Relaxed surfaces of LiFe5O8 (P4332)

Miller indices refer to the conventional cell with roughly a = 8.3 Å. A slab's termination, or an adsorbate's site, needn't be the most stable one. Unless it was free, the lattice is the bulk crystal's, which may come from another functional.

A (110) slab (40 Fe, 8 Li and 64 O atoms, net moment 40 μB), relaxed in r2SCAN+U:
112
Lattice="8.3434 0 0 0 11.7993 0 0 0 26.0062" pbc="T T F"
O 7.469 3.197 7.117
O 7.132 11.552 7.117
O 2.82 3.012 7.251
O 3.438 11.738 7.251
Fe 0.884 2.971 7.382
Fe 5.374 11.778 7.382
O 1.072 1.441 8.493
Fe 3.129 1.475 8.459
O 5.186 1.509 8.493
Fe 6.292 3.046 8.507
Fe 8.309 11.703 8.507
O 1.176 4.455 8.587
O 5.083 4.47 8.619
O 5.12 7.306 8.574
O 1.137 7.443 8.574
O 1.175 10.279 8.619
O 5.082 10.294 8.587
Fe 3.186 4.263 8.718
Fe 3.072 10.486 8.718
Li 3.129 7.375 8.834
Fe 0.212 5.959 8.884
Fe 6.045 8.79 8.884
Fe 5.199 5.946 9.918
Fe 1.059 8.803 9.918
O 3.123 0.092 10.004
O 3.135 2.858 10.004
O 3.172 5.799 9.976
O 3.086 8.95 9.976
O 7.297 2.967 10.145
O 7.192 5.855 10.095
O 7.409 8.894 10.095
O 7.304 11.782 10.145
Li 5.166 0.075 10.165
Li 1.091 2.875 10.165
Fe 7.3 1.475 11.412
Fe 7.335 4.442 11.5
O 5.272 4.522 11.521
Fe 2.112 5.895 11.549
O 5.162 7.273 11.474
O 1.095 7.476 11.474
Fe 4.146 8.854 11.549
O 0.985 10.228 11.521
Fe 7.266 10.308 11.5
Fe 2.067 0.003 11.556
O 5.3 1.439 11.632
O 0.957 1.51 11.632
Fe 4.19 2.947 11.556
O 0.967 4.402 11.602
Li 7.3 7.375 11.553
O 5.29 10.347 11.602
O 7.372 2.953 12.9
O 7.229 11.796 12.9
Fe 5.178 0.042 13.024
Fe 1.08 2.908 13.024
O 7.22 5.843 12.954
Fe 5.252 5.942 12.982
Fe 1.006 8.807 12.982
O 7.381 8.907 12.954
O 3.048 3.007 13.052
O 3.2 5.896 13.106
O 3.057 8.853 13.106
O 3.209 11.742 13.052
O 5.139 4.448 14.405
O 5.129 7.339 14.374
O 1.129 7.41 14.374
O 1.118 10.302 14.405
O 5.267 1.374 14.532
Li 3.129 1.475 14.453
O 0.991 1.576 14.532
Fe 6.284 2.954 14.457
O 1.101 4.328 14.485
Fe 3.163 4.408 14.506
Fe 0.019 5.903 14.45
Fe 6.239 8.847 14.45
Fe 3.094 10.341 14.506
O 5.157 10.421 14.485
Fe 8.317 11.795 14.457
Fe 3.129 7.375 14.594
Li 5.263 5.975 15.841
Li 0.995 8.775 15.841
O 3.021 2.995 15.911
O 3.126 5.882 15.861
O 3.132 8.867 15.861
O 3.237 11.754 15.911
O 7.343 3.05 16.031
O 7.306 5.992 16.002
O 7.294 8.757 16.002
O 7.258 11.699 16.031
Fe 5.23 0.046 16.089
Fe 1.027 2.904 16.089
Fe 1.873 0.06 17.123
Fe 4.384 2.89 17.123
Li 7.3 1.475 17.172
Fe 7.357 4.586 17.288
Fe 7.244 10.163 17.288
O 5.309 1.406 17.433
O 0.949 1.543 17.433
O 0.911 4.379 17.388
O 5.347 4.394 17.419
O 0.91 10.355 17.419
O 5.346 10.37 17.388
Fe 2.12 5.804 17.499
O 1.014 7.341 17.514
O 5.243 7.409 17.514
Fe 7.3 7.375 17.547
Fe 4.138 8.945 17.499
Fe 5.055 5.878 18.624
Fe 1.202 8.871 18.624
O 6.991 5.838 18.755
O 7.61 8.911 18.755
O 3.297 5.653 18.889
O 2.961 9.097 18.889

A (100) slab (40 Fe, 8 Li and 64 O atoms, net moment 40 μB), relaxed in r2SCAN+U:
112
Lattice="8.3434 0 0 0 8.3434 0 0 0 30.8636" pbc="T T F"
O 1.319 7.241 7.784
O 7.51 5.718 7.958
Fe 7.939 7.63 8.045
Li 7.37 2.984 8.062
O 0.976 3.268 8.094
O 5.113 7.427 8.066
O 3.221 0.97 8.16
O 7.204 0.964 8.166
Fe 5.155 1.102 8.233
O 5.406 2.943 8.243
Fe 1.059 5.106 8.255
O 2.989 5.396 8.307
Fe 3.162 7.349 8.277
Fe 2.07 2.14 9.07
Fe 6.054 6.172 9.095
Fe 5.249 3.184 10.134
O 7.318 7.376 10.113
O 0.987 1.051 10.248
O 5.297 1.099 10.215
Fe 7.379 1.141 10.191
O 1.081 5.248 10.2
O 3.143 7.259 10.234
O 7.26 3.085 10.267
O 3.18 3.181 10.282
O 5.119 5.124 10.264
Fe 3.112 5.227 10.256
Li 1.174 7.273 10.423
Fe 4.186 0.027 11.315
Fe 0.021 4.168 11.304
O 7.377 0.951 12.207
O 5.146 3.091 12.234
Fe 7.299 7.234 12.197
Fe 1.107 1.002 12.299
O 3.054 1.114 12.325
O 3.088 5.134 12.252
Li 5.209 5.184 12.311
O 0.96 7.371 12.336
O 1.118 3.044 12.388
Fe 3.203 3.132 12.357
O 7.315 5.295 12.372
O 5.315 7.305 12.36
Fe 6.27 2.073 13.324
Fe 2.069 6.236 13.368
O 1.01 1.108 14.318
O 3.055 3.153 14.333
O 7.226 7.224 14.292
Fe 5.165 7.296 14.33
Li 3.124 1.049 14.399
O 5.239 0.968 14.445
O 7.369 3.197 14.359
Fe 7.24 5.159 14.392
O 5.279 5.283 14.42
Fe 1.047 3.067 14.455
O 0.964 5.136 14.471
O 3.199 7.272 14.455
Fe 8.321 8.326 15.41
Fe 4.149 4.189 15.454
Fe 5.219 1.105 16.408
O 1.067 3.204 16.419
O 7.37 5.243 16.408
O 1.107 7.233 16.444
O 5.136 7.379 16.392
O 3.197 0.975 16.505
O 7.227 1.018 16.53
O 5.182 3.064 16.545
Li 7.296 3.123 16.465
Fe 0.993 5.219 16.533
Fe 3.068 7.356 16.471
O 3.054 5.291 16.571
Fe 2.098 2.099 17.54
Fe 6.241 6.279 17.496
Fe 7.375 1.04 18.507
O 5.289 1.127 18.475
O 7.226 3.057 18.539
O 5.132 5.145 18.528
O 1.143 5.21 18.504
O 3.143 7.22 18.491
O 0.975 1.08 18.629
Fe 5.278 3.169 18.565
Li 1.038 7.332 18.553
O 7.26 7.381 18.612
O 3.205 3.22 18.657
Fe 3.128 5.281 18.666
Fe 0.014 4.144 19.549
Fe 4.193 0.004 19.56
Li 5.346 5.242 20.44
O 7.352 0.99 20.582
O 3.088 1.087 20.596
O 1.125 3.073 20.649
O 5.158 3.121 20.615
O 7.314 5.256 20.629
Fe 7.284 7.289 20.607
O 0.947 7.391 20.599
Fe 1.078 0.988 20.73
Fe 3.207 3.031 20.672
O 5.253 7.267 20.663
O 3.146 5.139 20.751
Fe 6.242 2.032 21.794
Fe 1.882 6.343 21.769
O 1.234 1.228 22.62
Fe 0.984 3.07 22.63
Fe 7.334 5.166 22.587
O 7.16 7.119 22.556
Fe 5.23 7.409 22.609
O 3.032 3.208 22.697
O 7.392 3.202 22.703
O 5.148 0.904 22.77
Li 3.199 1.187 22.801
Fe 3.768 4.885 22.819
O 0.942 5.088 22.798
O 3.338 6.797 22.905
O 5.491 5.274 23.079

A (100) slab (40 Fe, 8 Li and 64 O atoms, net moment 38.5 μB), relaxed in r2SCAN+U with the first 50 atoms held:
112
Lattice="8.3434 0 0 0 8.3434 0 0 0 29.8819" pbc="T T F"
O 7.239 3.059 11.344
Fe 5.277 3.192 11.321
O 5.145 5.154 11.299
Li 1.043 7.3 11.321
O 0.982 1.065 11.391
O 3.208 3.208 11.401
Fe 3.129 5.277 11.384
O 7.278 7.37 11.382
Fe 4.19 0.018 12.346
Fe 0.018 4.153 12.383
O 7.38 0.963 13.328
O 5.154 3.106 13.337
O 3.106 5.145 13.346
Fe 7.3 7.238 13.344
Fe 1.106 0.98 13.407
O 3.068 1.113 13.385
Li 5.215 5.215 13.407
O 0.973 7.361 13.43
O 1.123 3.049 13.487
Fe 3.192 3.129 13.47
O 7.323 5.276 13.477
O 5.284 7.323 13.468
Fe 6.276 2.067 14.432
Fe 2.067 6.239 14.469
O 1.02 1.104 15.423
O 3.059 3.151 15.432
O 7.221 7.221 15.413
Fe 5.152 7.3 15.43
Li 3.129 1.043 15.493
O 7.37 3.19 15.471
Fe 7.238 5.152 15.493
O 5.276 5.284 15.516
O 5.237 0.973 15.554
Fe 1.043 3.066 15.556
O 0.963 5.135 15.573
O 3.19 7.278 15.563
Fe 8.325 8.325 16.518
Fe 4.153 4.19 16.554
Fe 5.215 1.106 17.516
O 1.065 3.199 17.518
O 7.361 5.237 17.509
O 5.135 7.38 17.499
O 3.199 0.982 17.601
O 7.231 1.02 17.64
O 5.192 3.068 17.649
Li 7.3 3.129 17.579
Fe 0.98 5.215 17.642
O 1.104 7.231 17.556
Fe 3.066 7.363 17.579
O 3.049 5.294 17.659
Li 3.076 1.087 7.131
O 2.868 3.175 7.142
O 7.532 3.344 7.135
O 7.161 7.102 7.127
O 5.224 0.713 7.222
O 0.994 1.287 7.152
O 5.367 5.312 7.192
Fe 1.054 3.089 7.301
O 0.837 5.003 7.282
Fe 7.272 5.184 7.309
O 3.449 7.276 7.254
Fe 5.221 7.269 7.261
Fe 8.304 0.028 8.065
Fe 4.09 4.19 8.118
Fe 5.215 1.131 9.114
O 1.099 7.249 9.123
Li 7.311 3.114 9.218
Fe 3.062 7.364 9.184
O 3.204 0.979 9.257
O 7.231 1.022 9.276
O 5.154 3.082 9.258
O 1.046 3.214 9.273
Fe 1.015 5.235 9.303
O 7.365 5.212 9.255
O 3.05 5.289 9.312
O 5.158 7.361 9.258
Fe 2.118 2.088 10.296
Fe 6.248 6.264 10.306
Fe 7.36 1.041 11.221
O 5.294 1.132 11.24
O 1.111 5.215 11.279
O 3.147 7.239 11.256
Fe 2.11 2.107 18.604
Fe 6.241 6.274 18.59
Li 0.985 7.36 19.487
O 5.262 1.116 19.581
Fe 7.341 1.076 19.587
O 3.118 7.224 19.616
O 0.995 1.038 19.701
O 7.213 3.073 19.665
O 3.213 3.219 19.66
Fe 5.255 3.183 19.67
O 1.116 5.242 19.728
Fe 3.179 5.25 19.733
O 5.182 5.168 19.685
O 7.275 7.387 19.715
Fe 4.126 0.007 20.714
Fe 8.28 4.124 20.799
O 7.423 1.063 21.614
Fe 7.213 7.263 21.642
Fe 1.074 1.109 21.652
Fe 3.097 3.143 21.721
O 3.248 5.183 21.739
O 3.014 1.07 21.782
O 5.078 3.1 21.751
Li 5.326 5.062 21.798
O 7.379 5.39 21.833
O 1.114 3.063 21.854
Fe 1.629 6.006 22.02
O 5.39 7.772 22.042
O 0.732 7.601 22.205
Fe 5.687 1.417 22.333

A (210) slab (60 Fe, 12 Li and 96 O atoms, net moment 60 μB), relaxed in r2SCAN+U:
168
Lattice="8.3434 0 0 0 18.6564 0 0 0 25.3832" pbc="T T F"
O 5.706 7.393 7.381
O 7.173 2.177 7.46
O 0.987 7.123 7.515
Li 2.704 15.823 7.479
O 3.468 2.295 7.635
O 2.9 10.391 7.568
O 5.564 16.134 7.554
O 0.93 16.328 7.613
Fe 7.431 6.993 7.694
Li 1.165 11.358 7.735
Fe 5.414 2.246 7.763
O 7.518 11.537 7.772
Fe 7.515 15.936 7.777
Fe 2.143 8.647 8.036
O 5.064 0.461 8.384
O 7.478 5.237 8.429
O 3.223 14.334 8.409
O 1.207 0.393 8.524
Fe 1.095 5.306 8.54
Fe 3.084 0.687 8.591
O 2.995 5.168 8.58
O 7.134 14.344 8.577
Fe 5.063 14.453 8.611
O 5.369 9.818 8.734
Fe 7.24 9.941 8.695
Fe 0.033 1.877 8.794
O 0.811 9.685 8.816
Fe 4.059 11.07 8.876
Fe 5.458 17.442 8.918
Fe 5.196 7.94 9.147
O 1.129 3.375 9.166
O 5.231 3.288 9.35
Fe 3.145 3.401 9.316
Fe 7.394 12.613 9.329
Fe 1.192 17.25 9.279
O 3.25 17.32 9.28
O 3.255 7.912 9.355
O 7.254 7.972 9.403
O 5.215 12.661 9.409
O 7.354 17.18 9.392
O 1.038 12.531 9.511
Fe 6.321 4.737 9.814
Fe 2.148 13.963 9.897
O 3.13 1.509 10.307
O 1.138 6.11 10.306
Fe 3.149 6.133 10.314
O 5.192 6.194 10.27
O 5.146 15.383 10.315
O 7.364 1.341 10.375
Li 5.169 1.531 10.431
Fe 1.105 10.721 10.448
O 7.38 10.847 10.438
O 1.176 15.538 10.386
O 3.061 10.807 10.478
Li 7.331 15.289 10.527
Fe 0.045 7.535 10.851
Fe 4.011 16.727 10.975
O 3.175 4.242 11.131
O 5.305 18.107 11.126
Li 1.094 4.236 11.22
O 1.022 18.072 11.241
Fe 7.319 18.188 11.158
O 7.323 4.171 11.315
O 5.27 8.794 11.266
Li 3.203 8.885 11.267
O 7.223 13.501 11.278
O 1.069 8.981 11.423
O 3.228 13.531 11.436
Fe 5.283 13.457 11.36
Fe 2.091 0.943 11.753
Fe 6.264 10.242 11.851
Fe 7.319 2.403 12.063
O 3.239 6.958 12.099
Fe 5.257 7.107 12.135
O 7.266 6.918 12.211
O 5.16 11.727 12.243
Fe 0.997 16.242 12.222
O 7.408 16.429 12.229
O 0.97 2.317 12.309
O 5.289 2.265 12.252
O 1.143 11.59 12.291
Fe 3.189 11.602 12.294
O 3.002 16.31 12.461
Fe 4.162 3.761 12.638
Fe 8.333 13.03 12.745
O 7.174 0.48 12.922
O 0.989 5.063 13.14
O 5.315 5.2 13.092
Fe 7.36 5.189 13.089
O 1.117 14.526 13.131
O 5.141 14.474 13.074
O 3.236 0.361 13.154
Fe 5.169 0.549 13.161
Fe 1.085 9.684 13.248
O 3.095 9.873 13.172
O 7.411 9.833 13.284
Fe 3.147 14.388 13.32
Fe 2.092 6.549 13.532
Fe 6.262 15.848 13.63
O 7.4 3.26 13.947
Fe 1.111 3.333 14.023
O 5.241 7.809 13.96
O 3.052 3.29 14.105
Li 7.375 7.906 14.116
O 1.098 7.996 14.117
O 3.151 12.62 14.069
O 5.194 17.375 14.142
Li 5.265 12.555 14.163
Fe 3.147 17.259 14.225
O 7.346 12.549 14.252
O 1.133 17.34 14.257
Fe 8.183 0.064 14.408
Fe 4.217 9.256 14.532
Li 3.159 1.501 14.856
O 3.208 5.944 14.945
O 7.233 5.984 14.905
Fe 5.276 6.07 14.935
O 5.348 1.252 14.997
Li 0.998 15.259 14.952
O 3.192 15.45 15.008
O 0.974 1.408 15.068
O 1.02 10.597 15.113
O 5.309 10.681 15.077
Fe 7.32 10.657 15.069
O 7.301 15.282 15.077
Fe 6.32 2.828 15.486
Fe 2.15 12.054 15.569
O 5.21 4.26 15.872
O 1.043 4.13 15.974
O 3.082 8.819 15.981
O 7.427 8.878 16.028
O 1.06 13.503 16.033
O 3.182 18.268 15.991
Fe 3.222 4.178 16.054
Fe 7.316 13.39 16.067
O 7.422 18.127 16.103
Fe 5.364 18.197 16.104
Fe 1.024 8.851 16.236
O 5.301 13.416 16.217
Fe 8.23 5.721 16.507
Fe 1.287 18.005 16.465
O 1.198 6.973 16.649
O 4.982 7.106 16.567
Fe 4.205 14.914 16.589
Fe 3.068 6.85 16.688
Fe 0.891 2.338 16.772
O 2.963 2.447 16.806
Fe 5.267 11.485 16.843
O 7.167 11.623 16.804
Fe 7.255 16.104 16.792
O 5.379 16.398 16.86
O 7.395 2.457 16.974
O 3.306 11.554 16.954
O 0.892 16.33 16.999
Fe 6.314 8.144 17.348
Fe 3.344 0.855 17.606
O 3.346 5.254 17.611
Li 5.337 5.432 17.648
Fe 1.243 14.545 17.62
Fe 3.259 9.797 17.689
O 7.64 14.496 17.749
O 5.102 0.463 17.77
O 1.392 0.657 17.829
O 7.071 6.4 17.815
Li 6.876 0.968 17.904
O 5.159 9.668 17.868
O 3.001 14.614 17.923
O 1.535 9.398 18.002

A (210) slab (60 Fe, 12 Li and 96 O atoms, net moment 56 μB), relaxed in r2SCAN+U with the first 58 atoms held:
168
Lattice="8.3434 0 0 0 18.6564 0 0 0 26.4116" pbc="T T F"
Fe 8.325 14.933 11.315
Fe 4.153 5.589 11.365
O 3.151 11.695 11.721
O 7.239 2.281 11.754
O 0.963 6.889 11.771
Fe 7.238 6.968 11.75
Li 1.043 11.66 11.807
O 5.237 16.239 11.771
Li 3.129 16.324 11.807
O 1.02 16.414 11.83
O 3.208 2.296 11.913
Fe 5.277 2.36 11.863
O 5.276 7.007 11.879
O 7.278 11.637 11.896
Fe 6.276 17.732 12.248
Fe 2.067 8.371 12.265
O 1.123 0.36 12.704
O 5.154 0.519 12.688
O 7.361 5.203 12.728
Fe 7.3 9.823 12.655
O 3.199 14.411 12.695
O 7.231 14.394 12.747
Fe 3.192 0.41 12.767
Fe 0.98 5.074 12.767
O 3.049 5.095 12.846
O 0.973 9.802 12.804
O 5.284 9.75 12.787
Fe 5.215 14.543 12.767
Fe 0.018 1.841 13.198
Fe 4.19 11.218 13.214
O 1.113 3.309 13.625
O 5.145 3.258 13.608
Fe 5.152 7.985 13.644
O 7.221 7.965 13.565
Fe 7.363 12.649 13.644
Fe 1.043 17.173 13.644
O 3.19 7.857 13.683
O 0.982 12.541 13.723
O 5.294 12.7 13.708
O 3.059 17.322 13.665
O 7.37 17.305 13.717
Fe 3.129 3.237 13.756
Fe 6.239 4.689 14.147
Fe 2.104 13.984 14.163
O 3.106 1.423 14.515
O 1.104 6.052 14.533
Fe 1.106 10.699 14.549
O 7.38 10.763 14.498
Li 5.215 1.399 14.605
O 5.135 6.17 14.641
O 5.192 15.302 14.582
Li 7.3 15.392 14.605
O 1.065 15.477 14.64
O 7.323 1.364 14.691
Fe 3.066 6.091 14.661
O 3.068 10.779 14.657
Fe 8.325 7.471 15.047
Fe 4.153 16.783 15.096
O 1.112 2.465 6.727
Fe 2.707 1.994 7.508
Fe 0.17 3.613 7.695
O 3.106 0.261 7.95
Li 1.039 0.127 8.021
O 5.154 4.923 8.007
O 7.118 9.471 7.999
O 1.07 14.089 8.035
O 1.104 5.095 8.137
O 7.466 0.259 8.236
O 3.444 9.657 8.211
Li 3.101 4.974 8.275
Fe 5.363 9.624 8.328
Fe 6.049 6.297 8.745
Fe 1.829 15.493 8.845
O 7.162 3.139 8.898
O 5.067 7.808 8.947
O 3.238 3.163 8.958
O 7.526 12.481 9.03
O 5.31 17.118 9.029
Fe 5.207 3.352 9.078
O 1.163 7.857 9.058
Fe 0.942 12.599 9.05
O 0.963 17.105 9.069
Fe 7.264 17.269 9.072
Fe 3.06 8.01 9.182
O 2.83 12.535 9.161
Fe 8.317 9.288 9.362
Fe 4.188 18.597 9.38
O 1.097 10.816 9.732
Fe 7.343 1.376 9.79
Fe 1.041 6.01 9.795
O 5.281 1.49 9.9
O 3.091 6.139 9.891
O 5.187 10.742 9.872
Fe 3.138 10.765 9.881
O 3.309 15.268 9.906
O 7.204 15.451 9.887
O 0.998 1.345 9.994
O 7.374 6.061 9.983
Fe 5.264 15.474 10.004
Fe 6.324 12.158 10.37
Fe 2.099 2.79 10.457
O 5.211 4.124 10.84
O 3.127 8.961 10.842
O 1.127 13.575 10.808
O 5.176 13.634 10.844
Fe 1.148 18.175 10.807
O 7.389 18.215 10.81
Li 7.371 4.136 10.92
O 1.079 4.297 10.904
O 7.313 8.822 10.95
Fe 3.125 13.489 10.91
O 3.083 18.221 10.912
Li 5.184 8.918 10.99
Li 1.012 4.141 15.422
O 3.141 4.237 15.462
O 5.251 8.762 15.507
Li 3.199 8.923 15.492
O 7.255 13.495 15.5
Fe 7.296 18.227 15.501
O 7.298 4.098 15.57
O 1.039 8.935 15.571
O 3.217 13.5 15.602
Fe 5.32 13.541 15.605
O 1.005 18.081 15.567
O 5.299 18.141 15.603
Fe 2.152 0.902 16.041
Fe 6.271 10.269 15.955
O 3.202 6.998 16.428
O 5.169 11.715 16.417
Fe 1.092 16.242 16.407
O 1.016 2.318 16.539
Fe 7.31 2.295 16.531
O 7.263 6.92 16.52
O 1.11 11.569 16.511
O 3.032 16.265 16.524
O 7.48 16.448 16.506
Fe 5.213 7.05 16.617
Fe 3.172 11.683 16.622
O 5.269 2.244 16.679
Fe 4.145 3.771 17.049
Fe 0.016 13.119 17.031
Fe 7.231 5.05 17.23
O 7.001 0.525 17.25
Fe 1.036 9.708 17.333
Fe 3.093 14.447 17.34
O 5.135 14.611 17.342
Fe 5.113 0.461 17.361
O 3.354 0.578 17.381
O 5.334 5.202 17.353
O 1.138 14.598 17.383
O 0.895 5.252 17.465
O 2.991 9.92 17.513
O 7.409 9.896 17.454
Fe 6.001 16.223 17.566
Fe 1.878 6.762 17.666
Fe 1.192 3.436 18.083
Li 7.273 8.086 18.136
O 7.616 3.402 18.2
O 3.294 12.801 18.176
O 5.276 7.965 18.275
O 2.946 3.588 18.413
O 0.982 8.136 18.405
Li 5.211 12.932 18.39
O 5.242 17.627 18.377
O 7.278 12.799 18.462
Fe 4.342 9.446 18.717
Fe 6.878 11.065 18.904
O 5.283 10.595 19.685
